Relaxed crystal structures

Lu13Pd6 (Im-3), relaxed in r2SCAN:
{"group": "Im-3", "cell": {"a": 9.812}, "sites": [["Lu", "2a", 0, 0, 0], ["Lu", "24g", 0, 0.1817, 0.2986], ["Pd", "12e", 0.1369, 0, 0.5]]}

Lu12Pd7 (Im-3), relaxed in r2SCAN:
{"group": "Im-3", "cell": {"a": 9.598}, "sites": [["Pd", "2a", 0, 0, 0], ["Lu", "24g", 0, 0.1813, 0.2906], ["Pd", "12e", 0.1396, 0, 0.5]]}

Lu6Co2Sn (Immm), relaxed in r2SCAN:
{"group": "Immm", "cell": {"a": 9.288, "b": 9.281, "c": 9.651}, "sites": [["Lu", "8n", 0.2854, 0.1865, 0], ["Lu", "8m", 0.3005, 0, 0.3142], ["Lu", "8l", 0, 0.2165, 0.2328], ["Co", "4j", 0.5, 0, 0.112], ["Co", "4g", 0, 0.3803, 0], ["Sn", "2a", 0, 0, 0], ["Sn", "2c", 0.5, 0.5, 0]]}

Lu6Ni2Pd (Immm), relaxed in r2SCAN:
{"group": "Immm", "cell": {"a": 9.203, "b": 9.192, "c": 9.336}, "sites": [["Lu", "8n", 0.2719, 0.1793, 0], ["Lu", "8m", 0.3059, 0, 0.3273], ["Lu", "8l", 0, 0.1917, 0.2475], ["Ni", "4j", 0.5, 0, 0.1202], ["Ni", "4g", 0, 0.3463, 0], ["Pd", "2a", 0, 0, 0], ["Pd", "2c", 0.5, 0.5, 0]]}

Lu12Ni4PdSn (Immm), relaxed in r2SCAN:
{"group": "Immm", "cell": {"a": 9.089, "b": 9.321, "c": 9.654}, "sites": [["Lu", "8n", 0.2921, 0.1838, 0], ["Lu", "8m", 0.3035, 0, 0.3221], ["Lu", "8l", 0, 0.1986, 0.2179], ["Ni", "4j", 0.5, 0, 0.1235], ["Ni", "4g", 0, 0.364, 0], ["Pd", "2a", 0, 0, 0], ["Sn", "2c", 0.5, 0.5, 0]]}

Lu12Ni5Pd2 (Imm2), relaxed in r2SCAN:
{"group": "Imm2", "cell": {"a": 9.367, "b": 9.395, "c": 9.348}, "sites": [["Pd", "2a", 0, 0, 0], ["Lu", "4d", 0, 0.1853, 0.2928], ["Lu", "4d", 0, 0.1938, 0.6911], ["Lu", "4c", 0.3019, 0, 0.1838], ["Lu", "4c", 0.2723, 0, 0.8214], ["Lu", "8e", 0.1862, 0.3007, 0.9961], ["Ni", "4c", 0.124, 0, 0.496], ["Ni", "4d", 0, 0.3779, 0.4852], ["Pd", "2b", 0, 0.5, 0.1513], ["Ni", "2b", 0, 0.5, 0.8757]]}

Lu6Cu2Sn (Immm), relaxed in r2SCAN:
{"group": "Immm", "cell": {"a": 9.172, "b": 9.484, "c": 9.995}, "sites": [["Lu", "8n", 0.2857, 0.1865, 0], ["Lu", "8m", 0.3064, 0, 0.3214], ["Lu", "8l", 0, 0.2035, 0.2349], ["Cu", "4j", 0.5, 0, 0.1193], ["Cu", "4g", 0, 0.3525, 0], ["Sn", "2a", 0, 0, 0], ["Sn", "2c", 0.5, 0.5, 0]]}

Lu12Co5Pd2 (Imm2), relaxed in r2SCAN:
{"group": "Imm2", "cell": {"a": 9.289, "b": 9.445, "c": 9.322}, "sites": [["Pd", "2a", 0, 0, 0], ["Lu", "4d", 0, 0.193, 0.293], ["Lu", "4d", 0, 0.198, 0.6916], ["Lu", "4c", 0.3007, 0, 0.19], ["Lu", "4c", 0.2689, 0, 0.8202], ["Lu", "8e", 0.1933, 0.2998, 0.9959], ["Co", "4c", 0.1152, 0, 0.4921], ["Co", "4d", 0, 0.3868, 0.4871], ["Pd", "2b", 0, 0.5, 0.1538], ["Co", "2b", 0, 0.5, 0.8938]]}

Y6Pd2Sn (Immm), relaxed in r2SCAN:
{"group": "Immm", "cell": {"a": 9.483, "b": 9.838, "c": 10.455}, "sites": [["Y", "8n", 0.2921, 0.1816, 0], ["Y", "8m", 0.3037, 0, 0.3285], ["Y", "8l", 0, 0.1992, 0.2331], ["Pd", "4j", 0.5, 0, 0.1328], ["Pd", "4g", 0, 0.3449, 0], ["Sn", "2a", 0, 0, 0], ["Sn", "2c", 0.5, 0.5, 0]]}
